Relaxed structures: P6/mmm ZrB2(10-11) on Fm-3m RbH(100)

9 cells of ZrB2(10-11) on 7 of RbH(100), with [1-210] along [01-3]; the film is strained by +0.0% and −2.6% in the plane and +0.3% along its normal. The learned potential PET-MAD placed the film on the substrate, for up to three pairs of terminations. DFT then relaxed up to 6 Å on each side of the interface, with the rest of the substrate held and the rest of the film rigid, and the same atoms of each slab alone.

The interface (108 B, 49 H, 49 Rb and 54 Zr atoms), relaxed in r2SCAN+rVV10:
260
Lattice="4.2148 8.4297 0 -12.6445 4.2148 0 0 0 46.08" pbc="T T F"
Rb -8.431 4.213 6.981
Rb -4.216 4.213 6.981
Rb -0.001 4.214 6.981
Rb -8.431 8.428 6.981
Rb -4.216 8.428 6.981
Rb -0.001 8.428 6.981
Rb 4.214 8.428 6.981
H -2.113 2.103 7.055
H -10.543 6.318 7.055
H -6.328 6.318 7.055
H -2.113 6.318 7.055
H 2.102 6.318 7.055
H -6.328 10.533 7.055
H -2.113 10.533 7.055
H -0.002 0.002 9.946
H -8.432 4.217 9.946
H -4.217 4.217 9.946
H -0.002 4.217 9.946
H -8.432 8.431 9.946
H -4.217 8.431 9.946
H -0.002 8.431 9.946
Rb -6.313 2.116 9.961
Rb -2.098 2.116 9.961
Rb -10.527 6.33 9.961
Rb -6.313 6.331 9.961
Rb -2.098 6.331 9.961
Rb 2.117 6.33 9.961
Rb -6.313 10.545 9.961
Rb 0 0 12.941
H -6.322 2.107 12.941
H -2.107 2.107 12.941
Rb -8.43 4.215 12.941
Rb -4.215 4.215 12.941
Rb 0 4.215 12.941
H -10.537 6.322 12.941
H -6.322 6.322 12.941
H -2.107 6.322 12.941
H 2.107 6.322 12.941
Rb -8.43 8.43 12.941
Rb -4.215 8.43 12.941
Rb 0 8.43 12.941
H -6.322 10.537 12.941
H 0 0 15.922
Rb -6.322 2.107 15.922
Rb -2.107 2.107 15.922
H -8.43 4.215 15.922
H -4.215 4.215 15.922
H 0 4.215 15.922
Rb -10.537 6.322 15.922
Rb -6.322 6.322 15.922
Rb -2.107 6.322 15.922
Rb 2.107 6.322 15.922
H -8.43 8.43 15.922
H -4.215 8.43 15.922
H 0 8.43 15.922
Rb -6.322 10.537 15.922
Rb 0 0 18.902
H -6.322 2.107 18.902
H -2.107 2.107 18.902
Rb -8.43 4.215 18.902
Rb -4.215 4.215 18.902
Rb 0 4.215 18.902
H -10.537 6.322 18.902
H -6.322 6.322 18.902
H -2.107 6.322 18.902
H 2.107 6.322 18.902
Rb -8.43 8.43 18.902
Rb -4.215 8.43 18.902
Rb 0 8.43 18.902
H -6.322 10.537 18.902
Rb -6.289 2.136 21.771
H -4.179 4.298 21.8
H -8.625 4.434 21.752
Rb 2.15 6.238 21.802
Rb -6.39 6.279 21.846
H -4.162 8.29 21.812
Rb -6.12 10.467 21.821
H -0.058 4.244 21.9
Rb -2.12 6.324 21.859
Rb -10.688 6.356 21.874
H -8.493 8.375 21.88
Rb -2.218 2.175 21.984
H 0.085 8.341 22.027
H 4.095 8.422 22.086
H -6.83 2.807 24.188
H -6.068 10.199 24.512
Rb -8.884 4.4 24.884
Rb -4.86 4.692 24.899
Rb -8.166 8.38 24.939
Rb -3.605 8.678 24.894
Rb -0.244 4.382 24.971
Rb 0.75 8.162 25.04
Rb -8.063 12.022 24.989
H 1.071 2.145 25.713
H 2.281 5.673 25.745
H -3.513 2.616 25.792
H -2.363 6.001 25.75
H -7.015 6.166 25.814
Zr 1.125 2.356 27.817
Zr -3.545 2.816 27.833
B -1.2 3.475 27.827
B -5.893 3.931 27.831
B -10.553 4.378 27.819
Zr -2.167 5.7 27.836
B 0.192 6.304 27.811
B -4.492 6.769 27.801
B -9.175 7.227 27.811
B 1.642 9.056 27.836
B -3.059 9.555 27.831
B -7.752 10.04 27.813
Zr 2.509 5.234 27.866
Zr -6.852 6.138 27.861
Zr -8.252 3.308 28.086
Zr 3.911 8.002 28.137
Zr -0.774 8.475 28.123
Zr -5.459 8.959 28.055
B 0.041 4.622 28.34
B -4.644 5.085 28.335
B -9.325 5.548 28.337
B -7.924 8.376 28.34
B -6.5 11.17 28.347
B -1.357 1.804 28.358
B -6.034 2.27 28.365
B 1.454 7.429 28.374
B -3.234 7.904 28.355
B -0.317 1.336 29.826
B -4.994 1.8 29.831
B 1.079 4.129 29.789
B -3.601 4.595 29.787
B -8.286 5.078 29.819
B 2.479 6.926 29.835
B -2.206 7.397 29.826
B -6.892 7.871 29.814
B -5.476 10.685 29.845
Zr -1.364 3.554 30.213
Zr -6.044 4.02 30.23
Zr -10.73 4.485 30.232
Zr 0.036 6.344 30.231
Zr -4.646 6.816 30.22
Zr -9.331 7.295 30.209
Zr 1.448 9.164 30.241
Zr -3.235 9.629 30.246
Zr -7.925 10.095 30.237
B 0.883 2.498 30.533
B -3.796 2.965 30.538
B 2.283 5.295 30.535
B -2.402 5.765 30.53
B -7.085 6.24 30.539
B -8.481 3.43 30.555
B 3.692 8.112 30.567
B -0.99 8.578 30.564
B -5.676 9.043 30.551
B -2.807 2.494 32.022
B -7.487 2.959 32.031
B -1.406 5.295 32.021
B -6.087 5.768 32.023
B -10.77 6.24 32.02
B 0.004 8.105 32.031
B -4.682 8.57 32.028
B -9.368 9.039 32.022
B -7.957 11.856 32.033
Zr -0.554 1.434 32.382
Zr -5.236 1.901 32.383
Zr 0.846 4.242 32.377
Zr -3.838 4.711 32.376
Zr -8.519 5.18 32.381
Zr 2.253 7.043 32.387
Zr -2.433 7.514 32.385
Zr -7.117 7.986 32.381
Zr -5.706 10.794 32.388
B -1.598 3.657 32.747
B -6.282 4.126 32.747
B -10.965 4.594 32.747
B -0.194 6.467 32.747
B -4.877 6.936 32.747
B -9.56 7.404 32.747
B 1.211 9.277 32.747
B -3.472 9.746 32.747
B -8.155 10.214 32.747
B -0.607 3.187 34.197
B -5.29 3.655 34.197
B -9.973 4.123 34.197
B 0.798 5.997 34.197
B -3.885 6.465 34.197
B -8.568 6.933 34.197
B 2.203 8.806 34.197
B -2.48 9.275 34.197
B -7.163 9.743 34.197
Zr -3.059 2.607 34.553
Zr -7.742 3.075 34.553
Zr -1.654 5.417 34.553
Zr -6.337 5.885 34.553
Zr -11.02 6.354 34.553
Zr -0.249 8.227 34.553
Zr -4.932 8.695 34.553
Zr -9.615 9.164 34.553
Zr -8.21 11.973 34.553
B -0.814 1.553 34.91
B -5.497 2.021 34.91
B 0.591 4.363 34.91
B -4.092 4.831 34.91
B -8.775 5.299 34.91
B 1.996 7.173 34.91
B -2.687 7.641 34.91
B -7.37 8.109 34.91
B -5.965 10.919 34.91
B 0.178 1.083 36.382
B -4.505 1.551 36.382
B 1.583 3.893 36.382
B -3.1 4.361 36.382
B -7.784 4.829 36.382
B 2.987 6.703 36.382
B -1.696 7.171 36.382
B -6.379 7.639 36.382
B -4.974 10.449 36.382
Zr -0.857 3.307 36.695
Zr -5.54 3.775 36.695
Zr -10.223 4.243 36.695
Zr 0.548 6.117 36.695
Zr -4.135 6.585 36.695
Zr -8.819 7.053 36.695
Zr 1.953 8.926 36.695
Zr -2.73 9.395 36.695
Zr -7.413 9.863 36.695
B -3.298 2.722 37.085
B -7.981 3.19 37.085
B -1.893 5.532 37.085
B -6.576 6 37.085
B -11.259 6.468 37.085
B -0.488 8.342 37.085
B -5.171 8.81 37.085
B -9.854 9.278 37.085
B -8.45 12.088 37.085
B -2.275 2.242 38.631
B -6.958 2.711 38.631
B -0.87 5.052 38.631
B -5.554 5.52 38.631
B -10.237 5.989 38.631
B 0.535 7.862 38.631
B -4.149 8.33 38.631
B -8.832 8.799 38.631
B -7.427 11.609 38.631
Zr -0.046 1.19 38.877
Zr -4.729 1.659 38.877
Zr 1.359 4 38.877
Zr -3.324 4.468 38.877
Zr -8.007 4.937 38.877
Zr 2.764 6.81 38.877
Zr -1.919 7.278 38.877
Zr -6.602 7.747 38.877
Zr -5.197 10.557 38.877
B -1.031 3.39 39.126
B -5.714 3.859 39.126
B -10.397 4.327 39.126
B 0.374 6.2 39.126
B -4.309 6.669 39.126
B -8.992 7.137 39.126
B 1.779 9.01 39.126
B -2.904 9.479 39.126
B -7.587 9.947 39.126

The strained slab of P6/mmm ZrB2(10-11) alone (108 B and 54 Zr atoms), relaxed in r2SCAN+rVV10:
162
Lattice="4.2148 8.4297 0 -12.6445 4.2148 0 0 0 25.6" pbc="T T F"
B -1.252 3.483 7.145
B -5.935 3.951 7.145
B -10.618 4.419 7.145
B 0.153 6.293 7.145
B -4.53 6.761 7.145
B -9.213 7.229 7.145
B 1.558 9.102 7.145
B -3.125 9.571 7.145
B -7.808 10.039 7.145
Zr 1.069 2.395 7.335
Zr -3.615 2.863 7.335
Zr -8.298 3.331 7.335
Zr 2.474 5.205 7.335
Zr -2.21 5.673 7.335
Zr -6.893 6.141 7.335
Zr 3.878 8.014 7.335
Zr -0.805 8.483 7.335
Zr -5.488 8.951 7.335
B -1.404 1.817 7.669
B -6.087 2.285 7.669
B 0.001 4.627 7.669
B -4.682 5.095 7.669
B -9.365 5.563 7.669
B 1.406 7.437 7.669
B -3.277 7.905 7.669
B -7.96 8.373 7.669
B -6.555 11.183 7.669
B -0.36 1.327 9.148
B -5.043 1.795 9.148
B 1.045 4.136 9.148
B -3.639 4.605 9.148
B -8.322 5.073 9.148
B 2.45 6.946 9.148
B -2.234 7.415 9.148
B -6.917 7.883 9.148
B -5.512 10.693 9.148
Zr -1.397 3.549 9.564
Zr -6.08 4.018 9.564
Zr -10.763 4.486 9.564
Zr 0.008 6.359 9.564
Zr -4.675 6.828 9.564
Zr -9.358 7.296 9.564
Zr 1.413 9.169 9.564
Zr -3.27 9.637 9.564
Zr -7.953 10.106 9.564
B 0.851 2.495 9.867
B -3.832 2.964 9.867
B -8.515 3.432 9.867
B 2.256 5.305 9.867
B -2.427 5.773 9.867
B -7.11 6.242 9.867
B 3.661 8.115 9.867
B -1.022 8.583 9.867
B -5.705 9.052 9.867
B -2.838 2.492 11.356
B -7.522 2.96 11.356
B -1.434 5.302 11.356
B -6.117 5.77 11.356
B -10.8 6.239 11.356
B -0.029 8.112 11.356
B -4.712 8.58 11.356
B -9.395 9.049 11.356
B -7.99 11.858 11.356
Zr -0.588 1.434 11.71
Zr -5.271 1.903 11.71
Zr 0.817 4.244 11.71
Zr -3.866 4.712 11.71
Zr -8.549 5.181 11.71
Zr 2.222 7.054 11.71
Zr -2.461 7.522 11.71
Zr -7.144 7.991 11.71
Zr -5.739 10.8 11.71
B -1.629 3.661 12.076
B -6.312 4.13 12.076
B -10.995 4.598 12.076
B -0.224 6.471 12.076
B -4.907 6.94 12.076
B -9.59 7.408 12.076
B 1.181 9.281 12.076
B -3.502 9.749 12.076
B -8.185 10.218 12.076
B -0.637 3.191 13.526
B -5.32 3.659 13.526
B -10.004 4.127 13.526
B 0.768 6 13.526
B -3.915 6.469 13.526
B -8.599 6.937 13.526
B 2.173 8.81 13.526
B -2.511 9.279 13.526
B -7.194 9.747 13.526
Zr -3.089 2.611 13.883
Zr -7.772 3.079 13.883
Zr -1.684 5.421 13.883
Zr -6.367 5.889 13.883
Zr -11.05 6.358 13.883
Zr -0.279 8.231 13.883
Zr -4.962 8.699 13.883
Zr -9.645 9.168 13.883
Zr -8.24 11.977 13.883
B -0.844 1.557 14.239
B -5.527 2.025 14.239
B 0.561 4.367 14.239
B -4.122 4.835 14.239
B -8.806 5.303 14.239
B 1.966 7.177 14.239
B -2.717 7.645 14.239
B -7.401 8.113 14.239
B -5.996 10.923 14.239
B 0.147 1.087 15.711
B -4.536 1.555 15.711
B 1.552 3.897 15.711
B -3.131 4.365 15.711
B -7.814 4.833 15.711
B 2.957 6.707 15.711
B -1.726 7.175 15.711
B -6.409 7.643 15.711
B -5.004 10.453 15.711
Zr -0.887 3.311 16.024
Zr -5.571 3.779 16.024
Zr -10.254 4.247 16.024
Zr 0.517 6.12 16.024
Zr -4.166 6.589 16.024
Zr -8.849 7.057 16.024
Zr 1.922 8.93 16.024
Zr -2.761 9.399 16.024
Zr -7.444 9.867 16.024
B -3.328 2.726 16.415
B -8.012 3.194 16.415
B -1.923 5.536 16.415
B -6.606 6.004 16.415
B -11.29 6.472 16.415
B -0.519 8.346 16.415
B -5.202 8.814 16.415
B -9.885 9.282 16.415
B -8.48 12.092 16.415
B -2.306 2.246 17.961
B -6.989 2.714 17.961
B -0.901 5.056 17.961
B -5.584 5.524 17.961
B -10.267 5.993 17.961
B 0.504 7.866 17.961
B -4.179 8.334 17.961
B -8.862 8.803 17.961
B -7.457 11.612 17.961
Zr -0.076 1.194 18.207
Zr -4.759 1.662 18.207
Zr 1.329 4.004 18.207
Zr -3.354 4.472 18.207
Zr -8.037 4.941 18.207
Zr 2.734 6.814 18.207
Zr -1.949 7.282 18.207
Zr -6.632 7.751 18.207
Zr -5.227 10.56 18.207
B -1.061 3.394 18.455
B -5.744 3.863 18.455
B -10.427 4.331 18.455
B 0.344 6.204 18.455
B -4.339 6.673 18.455
B -9.023 7.141 18.455
B 1.749 9.014 18.455
B -2.934 9.482 18.455
B -7.617 9.951 18.455
